Relaxed structures from a DFT study of one Al atom on free-standing monolayer 1H-TaS2 with O in place of one S of the upper face

They can include metastable forms and reference structures, such as a clean host or a free molecule. Learned potentials proposed many of the starting structures, and made any amorphous part.

A slab (AlOS31Ta16), relaxed in rev-vdW-DF2:
49
Lattice="13.3021 0 0 -6.6511 11.52 0 0 0 17" pbc="T T F"
S -0.01 0.02 6.199
S 9.975 0.032 6.35
S 11.623 2.885 6.342
S 1.661 8.649 6.348
S 4.978 8.639 6.334
S 8.313 8.633 6.309
S 3.329 0.041 6.367
S 6.64 0.035 6.41
S 1.684 2.889 6.382
S 4.986 2.899 6.411
S 8.307 2.905 6.443
S 0.017 5.769 6.379
S 3.333 5.765 6.401
S 6.652 5.77 6.418
S 9.956 5.769 6.416
S -1.658 8.663 6.391
Ta 6.667 9.652 7.798
Ta 1.582 0.92 7.873
Ta 11.693 0.949 7.861
Ta -0.028 3.827 7.922
Ta -1.64 6.72 7.944
Ta 1.669 6.765 7.945
Ta -3.369 9.618 7.907
Ta 0.052 9.603 7.942
Ta 3.314 9.626 7.912
Ta 8.356 0.938 7.969
Ta 4.968 0.981 7.969
Ta 10.042 3.832 7.974
Ta 3.323 3.857 7.976
Ta 6.627 3.864 7.995
Ta 4.986 6.768 7.958
Ta 8.304 6.788 7.961
O 6.633 11.481 8.992
S 3.249 0.017 9.483
S 6.64 0.017 9.514
S 10.064 0.008 9.495
S -1.622 2.811 9.509
S 1.633 2.82 9.479
S 8.324 2.891 9.519
S -3.34 5.785 9.508
S 0.016 5.753 9.499
S 3.326 5.784 9.523
S 6.652 5.801 9.528
S -1.682 8.678 9.475
S 1.683 8.664 9.523
S -5.048 8.751 9.495
S 5.036 8.755 9.472
S 4.97 2.886 9.552
Al 6.56 10.863 10.801

A slab (AlOS31Ta16), relaxed in rev-vdW-DF2:
49
Lattice="13.3021 0 0 -6.6511 11.52 0 0 0 17" pbc="T T F"
S -6.623 11.503 6.205
S 1.705 2.876 6.319
S 5.013 8.605 6.318
S 6.672 0.004 6.402
S 9.989 0.013 6.387
S 5.012 2.88 6.422
S 8.331 2.87 6.407
S 11.634 2.862 6.386
S 0.009 5.749 6.39
S 3.368 5.735 6.398
S 6.663 5.739 6.423
S 9.983 5.739 6.402
S -4.975 8.62 6.354
S -1.637 8.625 6.355
S 1.676 8.638 6.389
S -3.302 11.519 6.354
Ta 1.626 0.956 7.83
Ta 6.637 9.633 7.829
Ta 11.751 0.897 7.886
Ta 0.055 3.785 7.915
Ta -1.656 6.734 7.944
Ta 1.704 6.698 7.942
Ta -3.294 9.582 7.917
Ta -0.008 9.586 7.944
Ta 3.399 9.577 7.915
Ta 4.987 0.938 7.958
Ta 8.334 0.959 7.974
Ta 3.297 3.808 7.963
Ta 6.687 3.818 7.992
Ta 9.989 3.822 7.974
Ta 8.333 6.732 7.958
Ta 5 6.761 7.964
O -6.585 11.481 8.995
S -1.614 2.805 9.479
S 1.647 2.787 9.506
S 4.989 2.865 9.523
S 0.011 5.728 9.48
S 3.356 5.742 9.52
S -3.309 5.756 9.521
S 6.664 5.766 9.522
S -1.658 8.637 9.518
S 1.695 8.647 9.482
S -5.013 8.721 9.48
S 5.061 8.7 9.506
S -3.409 11.501 9.48
S 0.011 11.506 9.521
S 3.414 11.514 9.478
S 8.346 2.861 9.556
Al -6.054 11.171 10.796

A slab (AlOS31Ta16), relaxed in rev-vdW-DF2:
49
Lattice="13.3021 0 0 -6.6511 11.52 0 0 0 17" pbc="T T F"
Al -0.002 1.948 6.536
S 6.651 11.323 6.774
S 11.461 2.948 7.047
S 1.835 2.944 7.056
S 3.36 0.007 7.212
S 9.941 0.005 7.213
S 0.004 5.804 7.208
S 6.645 0.018 7.276
S 5.017 2.885 7.309
S 8.278 2.889 7.33
S 3.353 5.789 7.262
S 6.648 5.764 7.291
S 9.939 5.794 7.268
S -1.657 8.646 7.276
S 1.657 8.636 7.263
S 4.992 8.604 7.274
S 8.302 8.602 7.259
Ta 1.607 0.874 8.686
Ta 11.691 0.879 8.685
Ta -0.007 3.864 8.714
Ta 4.985 0.952 8.85
Ta -1.669 6.686 8.812
Ta 1.677 6.701 8.816
Ta -3.358 9.622 8.797
Ta 0.022 9.622 8.833
Ta 3.339 9.622 8.803
Ta 6.658 9.647 8.78
Ta 8.319 0.932 8.854
Ta 3.384 3.907 8.851
Ta 6.634 3.888 8.897
Ta 9.943 3.906 8.856
Ta 4.998 6.69 8.867
Ta 8.286 6.709 8.863
O 13.296 -0.001 9.616
S 1.629 2.811 10.212
S 11.673 2.804 10.216
S 3.22 0.032 10.346
S 10.083 0.03 10.35
S 0.001 5.712 10.347
S 6.642 0.003 10.422
S 4.962 2.867 10.428
S 8.327 2.872 10.413
S -3.321 5.783 10.422
S 3.306 5.775 10.431
S -1.68 8.645 10.36
S 1.674 8.635 10.379
S 5.024 8.693 10.368
S 8.271 8.696 10.377
S 6.65 5.793 10.464

A slab (AlOS31Ta16, net moment 1 μB), relaxed in rev-vdW-DF2:
49
Lattice="13.3021 0 0 -6.6511 11.52 0 0 0 17" pbc="T T F"
Al 11.536 1.014 6.208
S -6.63 11.509 7.358
S 3.327 0.024 7.625
S 6.646 0.008 7.616
S 9.955 0.009 7.628
S 1.695 2.883 7.594
S 8.305 2.886 7.636
S 11.62 2.895 7.621
S 0 5.768 7.628
S 3.333 5.754 7.617
S 9.966 5.757 7.617
S -1.655 8.639 7.602
S 1.654 8.638 7.62
S 5.001 8.613 7.592
S 8.293 8.628 7.617
S 4.979 2.892 7.657
S 6.637 5.761 7.664
Ta 1.593 0.954 9.131
Ta 6.625 9.66 9.127
Ta 11.754 0.899 9.2
Ta 5.019 0.957 9.204
Ta 8.257 0.989 9.214
Ta 0.045 3.822 9.166
Ta 6.67 3.822 9.223
Ta 3.3 3.859 9.202
Ta 9.929 3.869 9.213
Ta -1.683 6.728 9.183
Ta 1.692 6.714 9.186
Ta 4.953 6.738 9.202
Ta 8.337 6.707 9.203
Ta -3.319 9.59 9.163
Ta -0.008 9.611 9.183
Ta 3.358 9.558 9.168
O -6.63 11.504 10.104
S 3.255 0.012 10.71
S 10.018 0.011 10.693
S 1.643 2.82 10.741
S 11.649 2.838 10.7
S -0.007 5.749 10.728
S -1.67 8.647 10.749
S 1.666 8.653 10.737
S 5.033 8.691 10.74
S 8.266 8.699 10.714
S 4.961 2.881 10.763
S 8.324 2.876 10.792
S -3.319 5.771 10.78
S 3.315 5.763 10.778
S 6.639 5.783 10.756
S -0.009 11.506 10.782

A slab (AlOS31Ta16, net moment 0.7 μB), relaxed in rev-vdW-DF2:
49
Lattice="13.3021 0 0 -6.6511 11.52 0 0 0 17" pbc="T T F"
Al 4.904 10.489 6.23
S 0.043 0.031 7.255
S 9.946 0.048 7.512
S 11.619 2.89 7.538
S 1.649 8.626 7.545
S 8.306 8.616 7.539
S 3.34 0.034 7.566
S 6.62 0.017 7.585
S 1.691 2.88 7.601
S 4.989 2.877 7.59
S 8.295 2.89 7.644
S 3.318 5.739 7.587
S 6.655 5.745 7.606
S 0.012 5.766 7.572
S 9.953 5.761 7.586
S -1.666 8.644 7.595
S 5.009 8.595 7.552
Ta 1.625 0.913 9.112
Ta 11.73 0.96 9.056
Ta -0.019 3.824 9.12
Ta -1.663 6.686 9.139
Ta 1.68 6.724 9.142
Ta -3.376 9.631 9.11
Ta 0.038 9.622 9.135
Ta 3.281 9.604 9.114
Ta 6.715 9.697 9.073
Ta 8.273 0.935 9.177
Ta 4.978 0.984 9.166
Ta 3.371 3.846 9.175
Ta 6.593 3.843 9.196
Ta 10.008 3.848 9.162
Ta 4.977 6.637 9.177
Ta 8.303 6.729 9.158
O 13.284 0.013 10.011
S 10.06 0.016 10.624
S 5.028 8.699 10.601
S 3.269 0.012 10.7
S 1.637 2.829 10.679
S 11.662 2.803 10.683
S 8.323 2.876 10.716
S -3.333 5.773 10.723
S 0.006 5.751 10.697
S 3.3 5.763 10.744
S 6.659 5.779 10.749
S 1.673 8.645 10.704
S -1.683 8.654 10.664
S 8.264 8.691 10.685
S -0.022 11.513 10.735
S 4.972 2.861 10.77

A slab (AlOS31Ta16), relaxed in rev-vdW-DF2:
49
Lattice="13.3021 0 0 -6.6511 11.52 0 0 0 17" pbc="T T F"
Al -4.853 10.502 6.078
S 13.274 0.013 7.467
S 3.329 0.027 7.735
S 6.656 0.01 7.745
S 1.683 2.886 7.696
S 11.599 2.876 7.749
S 3.334 5.749 7.732
S 9.968 5.744 7.745
S -0.014 5.763 7.748
S -1.657 8.641 7.705
S 4.99 8.62 7.689
S 8.29 8.624 7.712
S 1.648 8.654 7.735
S 9.96 0.033 7.761
S 4.988 2.888 7.77
S 8.307 2.886 7.754
S 6.646 5.751 7.785
Ta 1.551 0.97 9.24
Ta 6.594 9.68 9.225
Ta 11.716 0.923 9.279
Ta 5.035 0.981 9.339
Ta 8.281 0.986 9.332
Ta 0.017 3.795 9.27
Ta 3.314 3.845 9.314
Ta 6.673 3.806 9.35
Ta 9.947 3.844 9.33
Ta -1.699 6.741 9.295
Ta 1.69 6.722 9.292
Ta 4.966 6.737 9.313
Ta 8.327 6.698 9.334
Ta -3.304 9.571 9.285
Ta -0.021 9.614 9.298
Ta 3.363 9.588 9.272
O -6.63 11.499 10.208
S 3.244 0.006 10.798
S 10.024 0.011 10.835
S 11.651 2.833 10.845
S -0.009 5.748 10.826
S 1.666 8.656 10.842
S 5.032 8.691 10.848
S 8.261 8.713 10.808
S 1.644 2.824 10.851
S 4.96 2.883 10.899
S 8.323 2.879 10.922
S -3.317 5.765 10.896
S 3.315 5.762 10.883
S 6.639 5.779 10.881
S -1.674 8.65 10.87
S -0.002 11.503 10.902

A slab (AlOS31Ta16), relaxed in rev-vdW-DF2:
49
Lattice="13.3021 0 0 -6.6511 11.52 0 0 0 17" pbc="T T F"
S 6.382 11.4 6.432
S -2.997 11.374 6.463
S 9.915 0.032 6.844
S 8.27 8.539 6.781
S 6.71 0.032 6.851
S 9.964 5.709 6.931
S -1.606 8.552 6.863
S 1.651 8.596 6.909
S 4.956 8.562 6.877
S -1.607 2.907 6.985
S 4.931 2.944 6.978
S 8.329 2.917 7.007
S 0.021 5.725 7
S 3.286 5.713 7.011
S 6.648 5.73 6.952
S 1.644 2.82 7.362
Ta 1.716 0.454 7.498
Ta 11.612 0.881 8.336
Ta -3.356 9.532 8.292
Ta 6.651 9.627 8.293
Ta 5.088 0.966 8.385
Ta -0.009 9.64 8.433
Ta 3.318 9.626 8.418
Ta 8.307 0.959 8.496
Ta -1.706 6.681 8.499
Ta 4.987 6.679 8.511
Ta 8.327 6.717 8.48
Ta 6.618 3.865 8.561
Ta 10.024 3.867 8.56
Ta 1.667 6.758 8.552
Ta 3.414 3.938 8.713
Ta -0.097 3.98 8.712
O 0.093 0.131 9.26
S 3.112 0.077 9.648
S -5.029 8.733 9.926
S 6.605 0.013 10.033
S 10.053 0.009 9.995
S -1.722 8.707 9.958
S 1.659 8.716 10.032
S 5.053 8.742 9.953
Al 1.199 1.235 10.124
S 11.708 2.689 10.118
S 4.994 2.792 10.132
S 8.337 2.869 10.074
S 6.675 5.801 10.086
S 9.951 5.785 10.1
S -0.048 5.917 10.168
S 3.346 5.892 10.177
S 1.64 3.308 10.568

A slab (AlOS31Ta16), relaxed in rev-vdW-DF2:
49
Lattice="13.3021 0 0 -6.6511 11.52 0 0 0 17" pbc="T T F"
S -2.372 11.052 6.103
S 6.626 11.348 6.271
Ta 2.212 0.198 6.739
S 1.956 2.588 6.651
S 8.283 8.525 6.717
S 5.108 2.965 6.799
S 0.375 11.51 6.938
S 3.238 5.827 6.988
S 6.622 5.798 6.996
S -1.484 8.344 6.968
S 4.875 8.703 6.959
S 1.691 8.601 7.091
S 8.472 2.904 7.185
S 10.03 5.644 7.191
S 10.148 0.116 7.439
S 0.024 5.503 7.49
S -1.467 2.774 7.674
Ta 5.203 0.943 8.18
Al 0.502 1.582 8.226
Ta -3.266 9.49 8.18
Ta 6.677 9.7 8.225
Ta 3.393 3.838 8.34
Ta 6.68 3.853 8.547
Ta 4.964 6.783 8.535
Ta 8.298 6.788 8.534
Ta -0.012 9.597 8.569
Ta 1.674 6.784 8.743
Ta 3.258 9.573 8.726
Ta 8.248 1.038 8.79
Ta -1.737 6.713 8.789
Ta 9.914 3.898 8.937
S 2.982 0.229 9.026
O 12.996 0.178 9.152
Ta 11.235 1.026 9.41
Ta -0.383 4.146 9.526
S 4.872 2.79 9.903
S 1.583 2.877 9.866
S -5.004 8.903 9.851
S 5.13 8.796 10.049
S 6.405 0.038 10.088
S 3.355 5.669 10.101
S 6.586 5.845 10.082
S -1.81 8.832 10.065
S 8.094 2.97 10.337
S 9.783 5.946 10.314
S 1.593 8.682 10.266
S -0.057 6.14 10.639
S 2.986 11.388 10.607
S 11.324 2.975 10.897

A slab (AlOS31Ta16), relaxed in rev-vdW-DF2:
49
Lattice="13.3021 0 0 -6.6511 11.52 0 0 0 17" pbc="T T F"
S 6.646 11.512 6.202
S 11.628 2.88 6.316
S 3.309 11.513 6.315
S 3.329 0.015 6.366
S 6.641 0.007 6.411
S 1.68 2.863 6.388
S 4.989 2.865 6.423
S 8.305 2.873 6.445
S 3.334 5.743 6.398
S 6.654 5.748 6.42
S 9.955 5.746 6.41
S 0.016 5.754 6.365
S -1.666 8.628 6.413
S 1.665 8.61 6.367
S 5.001 8.615 6.386
S 8.293 8.611 6.366
Ta 11.66 0.935 7.796
Ta 1.592 0.891 7.878
Ta -0.029 3.825 7.92
Ta -1.638 6.657 7.95
Ta -3.368 9.613 7.924
Ta 0.052 9.591 7.95
Ta 3.315 9.616 7.918
Ta 6.664 9.678 7.877
Ta 4.967 0.939 7.978
Ta 8.365 0.907 7.966
Ta 3.321 3.836 7.976
Ta 6.628 3.843 7.999
Ta 10.039 3.805 7.966
Ta 1.663 6.704 7.951
Ta 4.981 6.707 7.975
Ta 8.311 6.728 7.976
O 13.24 0.025 8.998
S 3.245 0.002 9.501
S 1.621 2.801 9.478
S 11.702 2.767 9.499
S 4.97 2.855 9.549
S 8.33 2.859 9.511
S 0.016 5.728 9.519
S 9.971 5.745 9.523
S 3.318 5.753 9.54
S 6.653 5.771 9.549
S -1.681 8.637 9.473
S 1.688 8.623 9.516
S 5.025 8.696 9.476
S 8.262 8.689 9.499
S -0.001 11.514 9.523
S 3.444 11.504 9.499
Al 12.671 0.365 10.798

A slab (AlOS31Ta16), relaxed in rev-vdW-DF2:
49
Lattice="13.3021 0 0 -6.6511 11.52 0 0 0 17" pbc="T T F"
Al 1.76 1.088 6.013
S 13.263 0.016 7.588
S 3.286 0.037 7.825
S 6.603 0.025 7.827
S 9.941 0.028 7.789
S 4.947 2.89 7.845
S 11.582 2.888 7.787
S -0.028 5.774 7.806
S 3.291 5.773 7.815
S 6.619 5.774 7.843
S 9.914 5.775 7.832
S 1.623 8.636 7.793
S 4.964 8.643 7.831
S 8.255 8.63 7.8
S -1.707 8.651 7.849
S 1.637 2.881 7.858
S 8.273 2.899 7.881
Ta 11.658 0.951 9.308
Ta 6.635 9.698 9.335
Ta 1.517 0.889 9.392
Ta 8.296 0.922 9.4
Ta 4.968 0.984 9.411
Ta -0.092 3.86 9.375
Ta 3.327 3.893 9.416
Ta 6.588 3.871 9.425
Ta 10.003 3.863 9.406
Ta -1.689 6.677 9.387
Ta 1.629 6.729 9.382
Ta 4.937 6.706 9.403
Ta 8.275 6.749 9.404
Ta -3.417 9.619 9.366
Ta 0.013 9.616 9.381
Ta 3.26 9.627 9.358
O 13.233 0.013 10.327
S 3.243 0.029 10.935
S 10.022 0.015 10.925
S 1.608 2.845 10.906
S 11.632 2.812 10.942
S 8.29 2.883 10.941
S -1.717 8.663 10.907
S 4.985 8.707 10.904
S 8.228 8.699 10.941
S 6.609 0.007 10.966
S 4.935 2.878 10.987
S -0.024 5.763 10.956
S 3.275 5.79 10.983
S 6.616 5.796 10.979
S 9.928 5.784 10.968
S 1.639 8.646 10.954

A slab (OS31Ta16), relaxed in rev-vdW-DF2:
48
Lattice="13.3021 0 0 -6.6511 11.52 0 0 0 17" pbc="T T F"
S -0.001 0.001 6.81
S 3.331 0.027 7.014
S 6.64 0.017 7.03
S 9.983 0.018 7.004
S 1.681 2.865 7.046
S 11.627 2.867 7.003
S 0.016 5.761 7.007
S 3.333 5.756 7.023
S 9.957 5.762 7.03
S -1.664 8.642 7.048
S 1.67 8.627 7.006
S 5.011 8.634 7.045
S 8.294 8.623 7.012
S 4.984 2.877 7.053
S 8.314 2.881 7.087
S 6.653 5.766 7.055
Ta 11.725 0.913 8.524
Ta 1.578 0.882 8.552
Ta 8.328 0.904 8.609
Ta 4.983 0.953 8.609
Ta -0.026 3.845 8.571
Ta 3.331 3.865 8.616
Ta 6.621 3.857 8.631
Ta 10.034 3.856 8.61
Ta -1.648 6.673 8.584
Ta 1.677 6.714 8.586
Ta 4.969 6.705 8.616
Ta 8.319 6.732 8.609
Ta -3.371 9.626 8.564
Ta 0.05 9.612 8.584
Ta 3.308 9.619 8.571
Ta 6.678 9.712 8.551
O 13.282 0.011 9.552
S 3.273 0.012 10.144
S 10.058 0.008 10.138
S 1.637 2.818 10.119
S 11.673 2.807 10.14
S 8.332 2.871 10.148
S -1.675 8.648 10.107
S 5.03 8.696 10.119
S 8.278 8.682 10.145
S 4.971 2.865 10.186
S -3.327 5.772 10.174
S 0.014 5.751 10.153
S 3.312 5.768 10.19
S 6.656 5.784 10.184
S 1.677 8.634 10.154
S -0.01 11.516 10.174
